Relaxed structures: In0.9375Ga0.0625As0.5625Sb0.4375/Al0.1875Ga0.8125Sb on InP0.5Sb0.5(110)

Each layer is strained to the substrate's lattice, and an alloy is one quasirandom cell.

Bulk In0.9375Ga0.0625As0.5625Sb0.4375, strained in its (110) plane (9 As, 1 Ga, 15 In and 7 Sb atoms), relaxed in r2SCAN+rVV10:
32
Lattice="8.7766 0 0 0 12.412 0 0 0 8.8875" pbc="T T T"
In 0.103 0.111 1.115
As 2.162 4.593 1.135
As 6.624 4.596 1.147
In 4.379 6.019 1.117
As 2.145 10.88 1.149
In 4.28 0.01 1.216
In 0.024 6.136 1.216
Sb 6.624 10.877 1.153
As 0.04 1.573 3.318
As 4.335 1.608 3.322
In 6.596 3.011 3.267
In 2.163 3.133 3.34
Sb 4.347 7.729 3.312
In 2.08 9.371 3.341
As 0.079 7.63 3.419
In 6.726 9.166 3.356
In 4.289 0.042 5.443
As 2.056 4.676 5.513
Sb 6.7 4.683 5.523
Ga 0.106 6.203 5.451
As 2.154 10.913 5.521
Sb 6.608 10.911 5.515
In 0.085 0.137 5.55
In 4.272 6.106 5.554
Sb 0.061 7.641 7.696
As 0.054 1.569 7.791
Sb 4.347 1.598 7.778
In 2.077 3.236 7.754
Sb 4.328 7.727 7.802
In 6.606 9.287 7.76
In 2.165 9.485 7.774
In 6.706 3.112 7.85

Bulk Al0.1875Ga0.8125Sb, strained in its (110) plane (Al0.1875Ga0.8125Sb), relaxed in r2SCAN+rVV10:
{"group": "Pm", "cell": {"a": 8.591, "b": 8.777, "c": 12.412, "beta": 90.0}, "sites": [["Al", "1a", 0.125, 0, 0.4988], ["Al", "1a", 0.125, 0, 0.999], ["Al", "1b", 0.125, 0.5, 0.4987], ["Ga", "1a", 0.6251, 0, 0.9996], ["Ga", "1a", 0.6252, 0, 0.4998], ["Ga", "1b", 0.1252, 0.5, 0.9992], ["Ga", "1b", 0.6251, 0.5, 0.4997], ["Ga", "1b", 0.6252, 0.5, 0.9994], ["Ga", "2c", 0.3759, 0.2504, 0.7496], ["Ga", "2c", 0.376, 0.2502, 0.2491], ["Ga", "2c", 0.8739, 0.2502, 0.2491], ["Ga", "2c", 0.8739, 0.2504, 0.7496], ["Sb", "1a", 0.3757, 0, 0.6263], ["Sb", "1a", 0.3761, 0, 0.1261], ["Sb", "1a", 0.874, 0, 0.1261], ["Sb", "1a", 0.8744, 0, 0.6264], ["Sb", "1b", 0.3755, 0.5, 0.1254], ["Sb", "1b", 0.376, 0.5, 0.626], ["Sb", "1b", 0.8741, 0.5, 0.626], ["Sb", "1b", 0.8748, 0.5, 0.1254], ["Sb", "2c", 0.1249, 0.2511, 0.875], ["Sb", "2c", 0.1249, 0.25, 0.3743], ["Sb", "2c", 0.6249, 0.25, 0.8763], ["Sb", "2c", 0.6249, 0.2503, 0.3762]]}

A superlattice of the two layers (6 Al, 18 As, 28 Ga, 30 In and 46 Sb atoms), relaxed in r2SCAN:
128
Lattice="8.7766 0 0 0 12.412 0 0 0 34.9578" pbc="T T T"
As 2.18 4.523 1.046
In 4.387 5.994 1.029
As 6.603 4.516 1.059
As 2.167 10.764 1.1
Sb 6.599 10.751 1.088
In 0.012 6.068 1.164
In 0.089 12.387 1.152
In 4.288 12.354 1.182
In 6.594 2.93 3.199
As 0.045 1.488 3.313
As 4.33 1.526 3.295
In 2.165 3.068 3.275
Sb 4.342 7.621 3.29
In 6.726 9.05 3.308
In 2.093 9.284 3.314
As 0.092 7.527 3.396
Ga 0.111 6.11 5.426
In 4.289 12.371 5.415
In 0.08 0.061 5.547
As 2.054 4.575 5.48
Sb 6.702 4.591 5.469
In 4.268 6.006 5.536
As 2.15 10.834 5.486
Sb 6.609 10.821 5.457
In 2.083 3.138 7.726
Sb 0.058 7.559 7.665
In 6.603 9.209 7.716
In 2.164 9.401 7.733
As 0.05 1.482 7.787
Sb 4.354 1.505 7.755
In 6.706 3.03 7.802
Sb 4.327 7.641 7.779
In 0.091 0.021 9.998
As 2.163 4.516 9.985
As 6.622 4.517 9.985
In 4.38 5.946 9.997
As 2.144 10.8 9.99
Sb 6.618 10.777 10.019
In 0.021 6.054 10.068
In 4.281 12.337 10.085
In 6.594 2.938 12.104
As 0.038 1.499 12.192
As 4.335 1.531 12.186
In 2.164 3.06 12.189
Sb 4.346 7.628 12.22
In 6.726 9.072 12.232
In 2.087 9.283 12.169
As 0.083 7.543 12.276
Ga 0.105 6.126 14.318
As 2.149 10.846 14.322
In 4.292 12.373 14.305
In 0.073 0.059 14.423
As 2.056 4.588 14.378
Sb 6.704 4.598 14.362
Sb 6.605 10.823 14.39
In 4.278 6.02 14.485
In 2.084 3.143 16.613
Sb 0.052 7.593 16.554
In 2.172 9.42 16.553
As 0.045 1.462 16.698
Sb 4.356 1.494 16.662
In 6.701 3.027 16.678
Sb 4.34 7.677 16.727
In 6.607 9.274 16.694
Al 0.012 0.139 18.785
Ga 4.381 0.054 18.882
Sb 2.178 4.73 18.944
Sb 6.597 4.732 18.928
Al 4.378 6.231 18.927
Al 0.009 6.26 18.867
Sb 2.178 10.986 18.898
Sb 6.602 10.993 18.918
Sb 4.394 1.64 21.023
Sb 8.771 1.65 21.001
Sb 4.397 7.874 21.027
Sb 8.769 7.873 21.002
Ga 2.19 9.387 21.027
Ga 2.193 3.152 21.065
Ga 6.584 3.174 21.068
Ga 6.588 9.415 21.05
Ga 0.001 0.072 23.143
Ga 0 6.288 23.149
Ga 4.388 0.072 23.167
Sb 2.2 4.757 23.18
Sb 6.577 4.759 23.194
Ga 4.388 6.298 23.165
Sb 2.195 10.955 23.176
Sb 6.582 10.961 23.195
Sb 0.003 1.65 25.287
Sb 4.386 1.642 25.313
Ga 2.196 3.179 25.321
Ga 6.581 3.175 25.329
Sb 0.002 7.85 25.305
Sb 4.387 7.853 25.31
Ga 2.195 9.386 25.326
Ga 6.582 9.378 25.322
Al 0.001 0.078 27.449
Ga 4.388 0.07 27.46
Sb 2.193 4.724 27.485
Sb 6.584 4.726 27.491
Al 0.002 6.272 27.467
Al 4.387 6.266 27.455
Sb 2.2 10.946 27.486
Sb 6.578 10.949 27.462
Sb 4.389 1.631 29.614
Sb 8.775 1.639 29.616
Ga 2.195 3.161 29.643
Sb 0 7.859 29.62
Sb 4.39 7.862 29.59
Ga 6.582 9.392 29.612
Ga 6.581 3.17 29.655
Ga 2.196 9.389 29.654
Ga 4.379 6.288 31.712
Ga 0.002 0.068 31.757
Ga 4.387 0.076 31.765
Sb 2.2 4.751 31.774
Sb 6.576 4.758 31.794
Ga 0.009 6.276 31.756
Sb 2.196 10.952 31.817
Sb 6.581 10.954 31.755
Sb 4.373 7.835 33.848
Ga 6.581 9.323 33.846
Sb 0.01 1.671 33.866
Sb 4.381 1.662 33.893
Ga 2.191 3.186 33.93
Ga 6.589 3.181 33.947
Sb 0.011 7.835 33.902
Ga 2.191 9.389 33.989
